Relaxed structures from a DFT study of an extra H atom in amorphous MoN

They can include metastable forms, forms that only their symmetry keeps from distorting, and reference structures, such as a clean host or a free molecule. Many lattices were held, and may come from another functional. Learned potentials proposed many of the starting structures, and made any amorphous part.

A cell of the glass with one added H atom (1 H, 56 Mo and 56 N atoms), relaxed in r2SCAN:
113
Lattice="10.9723 0.0821 -0.1936 0.0798 10.902 0.2271 -0.1949 0.2266 11.0005" pbc="T T T"
N 4.13 0.118 0.01
N 8.905 8.459 0.078
H 4.202 1.13 0.173
N 2.045 5.365 0.26
N 1.182 7.686 0.437
Mo 5.932 9.742 0.38
Mo 8.938 0.919 0.54
Mo 5.839 2.952 0.581
Mo 8.363 3.716 0.562
N 0.502 10.191 0.777
N 4.439 8.476 1.013
Mo 3.101 6.891 1.176
N 7.628 10.504 1.235
N 4.136 3.738 1.445
Mo 1.123 0.904 1.527
N 6.708 6.781 1.586
Mo 0.601 6.117 1.663
N 9.615 6.994 2.02
Mo 8.059 8.585 1.971
Mo 1.394 8.918 2.04
N 1.055 3.049 2.091
Mo 5.414 5.212 2.108
Mo 3.63 10.076 2.114
N 10.185 1.058 2.171
N 5.843 1.783 2.251
N 2.893 1.034 2.43
Mo 2.604 4.55 2.434
N 8.828 3.952 2.473
Mo 8.048 5.745 2.683
Mo 5.605 8.079 2.726
Mo 6.509 10.78 2.935
N 3.926 6.297 3.038
N 10.864 9.283 3.19
Mo 6.993 3.108 3.289
Mo 9.733 2.532 3.413
N 0.905 5.563 3.636
N 8.009 9.626 3.723
Mo 4.419 1.457 3.807
Mo 1.718 2.166 3.823
Mo 10.61 7.318 3.83
N 2.582 9.045 3.801
N 6.463 5.027 3.891
Mo 9.637 10.688 3.884
N 3.287 3.435 4.028
Mo 2.345 6.998 4.183
N 8.984 6.194 4.491
N 1.293 0.483 4.838
N 5.855 8.171 4.761
N 5.761 10.883 4.769
N 5.899 2.499 4.948
Mo 8.096 7.961 4.883
N 0.104 2.811 5.015
Mo 5.034 6.236 4.966
Mo 4.205 9.602 4.998
Mo 1.64 4.354 5.228
Mo 0.962 9.297 5.223
Mo 7.962 1.827 5.477
N 10.082 8.363 5.527
Mo 7.555 5.332 5.625
N 3.169 5.742 5.645
Mo 10.691 0.99 5.808
Mo 4.258 3.448 5.848
N 8.934 11.01 5.883
Mo 2.717 0.854 6.337
Mo 5.401 0.943 6.29
N 5.669 4.711 6.342
N 0.146 5.33 6.263
Mo 9.966 3.746 6.4
N 2.734 9.501 6.413
N 2.356 2.915 6.638
Mo 2.785 7.5 6.769
Mo 6.047 8.228 6.759
Mo 0.303 7.141 7.088
Mo 9.731 9.495 7.245
N 5.271 9.987 7.217
N 7.125 1.836 7.278
N 8.568 4.846 7.298
N 7.842 8.559 7.64
Mo 5.556 5.947 7.825
Mo 1.278 4.367 7.861
N 4.437 7.63 7.901
N 10.739 11.122 7.935
N 10.815 2.974 8.051
Mo 1.519 9.882 8.085
Mo 7.911 6.55 8.187
N 1.832 6.276 8.276
Mo 3.62 2.537 8.361
N 2.517 0.836 8.469
N 0.177 8.411 8.736
Mo 6.244 1.851 8.898
Mo 4.396 10.724 8.879
Mo 9.772 4.557 8.966
Mo 10.534 1.469 9.404
N 2.366 3.695 9.52
N 2.892 9.306 9.496
Mo 7.854 9.447 9.456
N 5.068 3.305 9.623
N 4.802 6 9.687
N 6.364 10.883 9.67
Mo 0.621 6.587 9.89
Mo 4.314 8.006 9.902
N 8.15 5.411 9.971
N 9.131 11.091 10.018
Mo 10.409 9.36 10.17
N 6.258 8.252 10.264
N 9.871 3.24 10.549
Mo 3.76 4.628 10.56
Mo 1.984 10.861 10.573
N 1.268 1.825 10.734
N 7.335 2.267 10.707
Mo 6.484 6.167 10.763
Mo 9.227 6.786 10.93
Mo 0.841 3.752 11.046

A cell of the glass after its guest was taken out (56 Mo and 56 N atoms), relaxed in r2SCAN:
112
Lattice="10.9723 0.0821 -0.1936 0.0798 10.902 0.2271 -0.1949 0.2266 11.0005" pbc="T T T"
N 4.15 0.075 -0.012
N 8.91 8.434 0.079
N 2.021 5.365 0.25
Mo 5.863 9.77 0.385
N 1.097 7.676 0.492
Mo 8.912 0.894 0.552
Mo 5.801 2.912 0.594
Mo 8.341 3.706 0.564
N 0.659 10.167 0.714
N 4.42 8.436 1.128
Mo 3.056 6.857 1.208
N 7.592 10.472 1.205
Mo 1.159 0.921 1.489
N 4.12 3.709 1.455
N 6.68 6.758 1.569
Mo 0.567 6.071 1.661
N 9.605 6.978 2.02
Mo 8.089 8.588 1.989
N 10.21 1.037 2.14
N 1.04 3.044 2.062
Mo 5.401 5.203 2.118
Mo 1.402 8.921 2.088
Mo 3.723 10.219 2.094
N 5.853 1.779 2.281
Mo 2.605 4.523 2.432
N 2.889 1.067 2.467
N 8.822 3.944 2.467
Mo 8.032 5.74 2.667
Mo 5.673 8.088 2.727
Mo 6.534 10.777 2.95
N 3.891 6.224 3.053
N 10.848 9.256 3.154
Mo 7.002 3.097 3.302
Mo 9.749 2.521 3.384
N 0.9 5.556 3.636
N 2.661 9.03 3.743
N 8.025 9.633 3.741
Mo 4.426 1.45 3.838
Mo 1.71 2.162 3.815
Mo 10.616 7.305 3.83
N 6.468 5.006 3.892
Mo 9.647 10.701 3.864
N 3.276 3.44 4.038
Mo 2.347 6.985 4.182
N 8.986 6.174 4.481
N 1.298 0.483 4.824
N 5.865 8.172 4.771
N 5.783 10.892 4.787
Mo 8.109 7.946 4.876
N 5.884 2.512 4.963
N 0.098 2.825 5.001
Mo 5.025 6.231 4.973
Mo 4.229 9.607 5.005
Mo 1.631 4.351 5.228
Mo 0.974 9.295 5.188
Mo 7.961 1.828 5.479
N 10.089 8.365 5.515
Mo 7.548 5.347 5.633
N 3.156 5.744 5.671
Mo 10.697 1.002 5.794
Mo 4.244 3.485 5.861
N 8.945 11.019 5.872
Mo 2.717 0.879 6.319
Mo 5.398 0.95 6.308
N 0.155 5.355 6.271
Mo 9.969 3.765 6.384
N 5.675 4.727 6.351
N 2.725 9.506 6.396
N 2.351 2.927 6.645
Mo 2.819 7.507 6.787
Mo 6.048 8.227 6.765
Mo 0.306 7.174 7.093
Mo 9.727 9.492 7.23
N 5.26 9.986 7.203
N 7.129 1.852 7.281
N 8.571 4.853 7.291
N 7.837 8.573 7.66
Mo 5.545 5.953 7.843
Mo 1.271 4.375 7.869
N 4.448 7.644 7.939
N 10.731 11.121 7.926
N 10.804 2.967 8.02
Mo 1.529 9.9 8.062
Mo 7.925 6.56 8.189
N 1.83 6.29 8.275
Mo 3.64 2.56 8.363
N 2.557 0.86 8.456
N 0.178 8.446 8.747
Mo 6.243 1.855 8.902
Mo 4.408 10.713 8.886
Mo 9.761 4.539 8.963
Mo 10.504 1.483 9.383
N 2.362 3.712 9.513
N 2.861 9.273 9.467
Mo 7.841 9.441 9.478
N 5.081 3.323 9.625
N 6.357 10.871 9.645
N 4.77 6.016 9.703
Mo 0.618 6.606 9.888
N 8.13 5.395 9.956
Mo 4.274 8.017 9.957
N 9.14 11.067 10.047
Mo 10.413 9.347 10.196
N 6.245 8.257 10.263
N 9.832 3.221 10.542
Mo 3.752 4.616 10.571
Mo 2.143 10.947 10.565
N 1.22 1.839 10.671
N 7.311 2.247 10.732
Mo 6.475 6.166 10.747
Mo 9.224 6.759 10.919
Mo 0.807 3.778 11.008

A cell of the glass with one added H atom (1 H, 56 Mo and 56 N atoms), relaxed in r2SCAN:
113
Lattice="10.7448 -0.1602 0.0032 -0.1584 11.0033 0.1257 0.0035 0.1262 10.7966" pbc="T T T"
N 1.953 3.94 0.098
N 4.279 9.149 0.11
Mo 5.956 5.685 0.426
Mo 0.048 8.656 0.494
N 2.011 0.066 0.595
N 7.74 2.059 0.844
N 10.255 2.506 0.841
N 5.721 3.736 0.842
N 2.015 8.238 0.765
N 7.926 5.37 0.89
Mo 8.55 9.986 0.927
N 4.732 0.238 1.221
Mo 0.223 0.834 1.231
Mo 3.706 3.768 1.19
N 4.138 5.962 1.205
Mo 5.925 9.509 1.473
Mo 5.809 1.871 1.603
N 6.186 7.518 1.802
Mo 3.184 9.703 1.792
Mo 0.844 3.766 1.852
N 9.215 8.343 1.855
N 0.984 5.748 1.957
Mo 2.659 6.778 2.207
Mo 2.78 1.289 2.281
N 9.162 0.107 2.356
Mo 8.95 2.364 2.491
Mo 10.284 6.797 2.644
Mo 8.036 4.979 2.802
N 1.034 0.237 3.011
N 4.2 2.589 3.023
Mo 5.382 6.22 3.178
Mo 7.691 7.799 3.232
N 6.984 1.748 3.267
N 2.958 8.433 3.268
Mo 10.249 9.558 3.384
Mo 7.216 10.73 3.581
N 3.434 10.847 3.694
Mo 3.047 4.018 3.82
Mo 0.473 2.011 3.933
N 1.105 3.907 3.924
N 6.436 4.637 3.932
N 3.374 5.998 4.04
Mo 5.208 1.006 4.164
Mo 4.664 9.3 4.26
Mo 9.994 4.516 4.431
N 0.228 6.39 4.496
N 8.476 9.189 4.545
N 9.391 2.444 4.597
N 6.126 7.579 4.564
Mo 7.455 3.069 4.813
Mo 1.827 7.582 4.798
Mo 1.921 0.141 4.895
N 0.809 9.345 5.056
Mo 7.284 5.944 5.325
N 6.181 10.491 5.326
Mo 9.935 7.768 5.374
N 5.703 2.373 5.601
N 3.186 3.583 5.841
N 3.539 0.855 5.886
N 0.987 1.754 5.924
N 3.694 8.316 5.857
Mo 3.575 5.537 5.987
Mo 9.684 1.208 6.358
N 5.454 5.718 6.364
N 10.418 4.369 6.524
Mo 7.721 9.686 6.588
N 8.07 2.552 6.726
Mo 5.596 7.783 6.712
Mo 4.153 10.146 6.712
Mo 6.754 0.964 6.792
N 0.862 7.43 6.796
Mo 1.432 3.581 6.908
Mo 4.43 2.353 7.053
N 7.943 5.272 7.195
N 9.368 8.598 7.203
Mo 0.569 9.523 7.252
Mo 2.283 0.776 7.588
H 7.127 4.786 7.587
N 8.459 0.239 7.707
Mo 2.823 7.396 7.669
N 5.925 9.868 7.684
N 0.203 0.438 7.812
Mo 0.558 5.77 7.889
Mo 8.096 7.175 7.854
N 2.599 9.622 7.888
Mo 9.195 3.561 8.021
N 4.42 3.959 8.229
Mo 5.218 5.813 8.455
N 5.962 1.552 8.625
N 1.816 2.643 8.593
N 4.672 7.796 8.67
Mo 9.36 9.954 9.037
Mo 10.712 1.673 9.141
Mo 2.735 4.668 9.081
N 3.431 0.58 9.279
N 7.565 3.534 9.291
Mo 6.527 8.701 9.256
N 9.963 5.137 9.426
N 1.954 6.583 9.394
N 0.457 9.235 9.377
N 6.846 6.565 9.483
Mo 7.822 1.538 9.739
Mo 5.589 3.281 9.7
N 8.481 8.342 9.741
Mo 2.336 9.842 9.963
Mo 5.192 0.276 10.088
N 9.574 0.484 10.324
Mo 3.581 7.357 10.293
Mo 2.454 2.027 10.506
Mo 8.998 6.591 10.497
N 6.863 10.375 10.501
Mo 8.906 3.817 10.818
Mo 0.602 6.07 10.832

A cell of the glass after its guest was taken out (56 Mo and 56 N atoms), relaxed in r2SCAN:
112
Lattice="10.7448 -0.1602 0.0032 -0.1584 11.0033 0.1257 0.0035 0.1262 10.7966" pbc="T T T"
N 1.95 3.939 0.102
Mo 6.013 5.681 0.437
N 2 8.062 0.699
Mo 0.156 8.831 0.71
N 1.732 10.98 0.686
N 7.695 2.069 0.774
N 10.201 2.565 0.823
N 7.99 5.477 0.92
Mo 8.479 9.979 0.891
N 5.705 3.76 0.977
N 4.626 0.192 1.239
Mo 0.162 0.881 1.217
Mo 3.692 3.711 1.215
N 4.153 5.909 1.202
Mo 5.888 9.504 1.477
Mo 5.769 1.824 1.56
Mo 0.825 3.783 1.833
N 6.159 7.518 1.838
Mo 3.101 9.659 1.762
N 9.209 8.395 1.907
N 0.965 5.767 1.985
Mo 2.719 1.241 2.24
Mo 2.674 6.737 2.206
N 9.093 0.122 2.329
Mo 8.877 2.379 2.44
Mo 10.287 6.849 2.673
Mo 8.034 4.971 2.821
N 0.993 0.263 3.007
N 4.151 2.513 2.999
N 6.935 1.739 3.247
Mo 5.371 6.178 3.188
Mo 7.661 7.793 3.254
N 2.931 8.395 3.267
Mo 10.213 9.613 3.381
Mo 7.162 10.721 3.57
N 3.385 10.829 3.681
Mo 3.048 3.971 3.842
Mo 0.435 2.04 3.91
N 1.108 3.933 3.91
N 6.432 4.623 3.935
N 3.354 5.973 4.03
Mo 5.177 0.982 4.161
Mo 4.618 9.304 4.236
Mo 9.991 4.444 4.396
N 9.347 2.368 4.547
N 0.105 6.416 4.553
N 6.101 7.514 4.573
N 8.43 9.195 4.557
Mo 7.446 3.034 4.803
Mo 1.806 7.543 4.798
Mo 1.886 0.204 4.898
N 0.878 9.343 5.073
N 6.156 10.475 5.337
Mo 7.291 5.869 5.422
Mo 9.989 7.903 5.378
N 5.708 2.337 5.602
N 3.31 3.561 5.845
N 3.524 0.877 5.878
N 0.973 1.818 5.921
N 3.719 8.328 5.851
Mo 3.621 5.534 5.958
Mo 9.689 1.168 6.364
N 5.494 5.637 6.417
N 10.54 4.328 6.473
Mo 7.694 9.689 6.616
N 8.087 2.533 6.703
Mo 5.564 7.733 6.729
Mo 4.182 10.169 6.671
Mo 6.769 0.964 6.811
N 0.852 7.462 6.811
Mo 1.556 3.605 6.868
N 8.33 5.528 6.993
Mo 4.482 2.303 7.092
N 9.399 8.661 7.239
Mo 0.623 9.593 7.185
Mo 2.291 0.801 7.614
Mo 2.792 7.344 7.597
N 5.905 9.783 7.68
N 8.475 0.214 7.769
N 0.203 0.439 7.802
N 2.626 9.633 7.843
Mo 9.213 3.581 7.944
Mo 0.568 5.772 7.862
Mo 8.153 7.228 7.891
N 4.507 3.871 8.329
Mo 5.262 5.75 8.475
N 1.783 2.674 8.58
N 5.987 1.543 8.651
N 4.617 7.706 8.659
Mo 10.686 1.706 9.115
Mo 2.775 4.631 9.079
Mo 9.427 9.936 9.141
N 7.606 3.603 9.156
N 3.436 0.628 9.289
Mo 6.439 8.645 9.271
N 10.031 5.15 9.442
N 2.021 6.536 9.357
N 6.876 6.533 9.453
N 0.452 9.386 9.469
Mo 7.848 1.592 9.647
Mo 5.74 3.326 9.81
N 8.408 8.387 9.803
Mo 2.361 9.867 9.915
Mo 5.191 0.282 10.125
N 9.553 0.517 10.343
Mo 3.606 7.306 10.346
Mo 2.365 2.009 10.494
Mo 9.087 6.655 10.504
N 6.803 10.33 10.469
Mo 8.858 3.891 10.779
Mo 0.653 6.122 10.847
N 4.237 9.265 10.88

A cell of the glass with one added H atom (1 H, 56 Mo and 56 N atoms), relaxed in r2SCAN:
113
Lattice="10.7086 -0.1 0.0716 -0.1026 10.9408 0.0457 0.0728 0.0452 10.838" pbc="T T T"
Mo 5.51 8.079 0.118
Mo 0.032 10.506 0.087
N 1.734 2.457 0.456
Mo 2.941 4.085 0.538
Mo 10.399 4.815 0.556
N 2.001 10.687 0.724
Mo 1.931 6.847 0.81
Mo 7.791 2.782 0.932
Mo 10.463 2.071 0.977
N 6.331 1.303 1.137
N 3.634 8.122 1.074
Mo 7.909 10.864 1.116
N 6.24 6.547 1.542
N 8.47 4.764 1.555
N 6.159 9.553 1.613
Mo 7.664 8.122 1.686
N 3.977 2.737 1.817
N 3.202 5.663 1.935
Mo 2.463 1.283 2.017
N 0.396 3.922 2.001
N 0.405 6.403 2.017
Mo 10.346 8.147 2.062
N 8.858 1.496 2.212
Mo 2.69 9.338 2.452
N 6.634 3.338 2.74
N 8.722 9.691 2.656
N 4.012 0.05 2.758
Mo 4.62 6.86 2.76
N 0.684 9.679 2.765
Mo 6.908 5.215 2.973
N 8.74 6.998 2.992
Mo 10.293 0.213 3.089
Mo 5.385 1.756 3.084
Mo 9.726 5.14 3.163
Mo 3.87 4.174 3.331
Mo 2.101 6.644 3.599
N 1.404 1.041 3.708
Mo 0.927 3.071 3.671
Mo 5.317 9.711 3.714
Mo 7.873 2.12 3.923
N 6.661 0.4 4.033
N 9.565 3.34 4.09
N 2.086 4.623 4.307
N 6.571 8.273 4.443
N 3.968 6.564 4.64
Mo 8.017 9.863 4.634
Mo 3.125 0.341 4.682
Mo 1.025 9.087 4.653
N 9.229 0.676 4.854
N 5.005 3.099 4.854
N 7.116 5.341 4.972
N 9.752 5.84 5.069
Mo 8.214 7.301 5.087
Mo 3.545 8.42 5.127
N 9.705 8.699 5.137
Mo 5.183 5.165 5.424
Mo 0.35 0.891 5.63
Mo 3.081 3.227 5.557
Mo 8.543 4.048 5.622
Mo 5.861 1.244 5.726
Mo 0.762 5.439 5.659
N 1.463 7.341 5.682
N 1.132 2.647 5.777
N 7.425 2.405 5.946
N 1.551 10.403 6.119
N 3.896 1.238 6.427
Mo 6.033 8.976 6.364
Mo 8.388 0.478 6.846
N 3.904 4.494 6.985
N 5.519 6.781 7.038
N 8.409 6.885 7.034
N 4.034 9.166 6.961
Mo 9.059 8.95 7.068
Mo 2.03 8.62 7.343
Mo 0.365 3.452 7.438
N 6.295 10.867 7.359
N 10.131 1.369 7.533
N 9.058 3.839 7.606
N 0.472 5.558 7.683
N 0.034 8.693 8.038
Mo 4.365 0.046 8.073
Mo 4.078 2.624 8.148
Mo 0.391 10.731 8.107
N 6.024 3.097 8.182
Mo 5.511 5.105 8.29
Mo 9.15 5.683 8.338
N 2.666 6.818 8.334
Mo 2.322 4.798 8.36
Mo 7.069 7.479 8.392
N 1.92 2.658 8.48
Mo 4.365 7.78 8.484
H 7.788 1.624 8.673
N 2.295 10.415 8.701
Mo 7.649 3.512 9.114
Mo 7.138 10.153 9.128
Mo 0.806 7.069 9.223
Mo 9.417 1.278 9.456
N 4.065 4.205 9.625
N 5.668 6.554 9.673
N 4.403 9.416 9.717
N 4.472 1.244 9.757
Mo 2.399 1.272 9.803
N 9.457 6.296 10.223
N 8.804 10.385 10.217
N 9.458 3.185 10.343
N 1.504 5.224 10.296
Mo 2.493 9.113 10.392
Mo 9.041 8.338 10.452
Mo 7.425 5.973 10.715
N 6.593 4.132 10.827
Mo 5.535 10.756 10.802
Mo 5.106 2.869 10.882
N 0.409 8.422 10.869
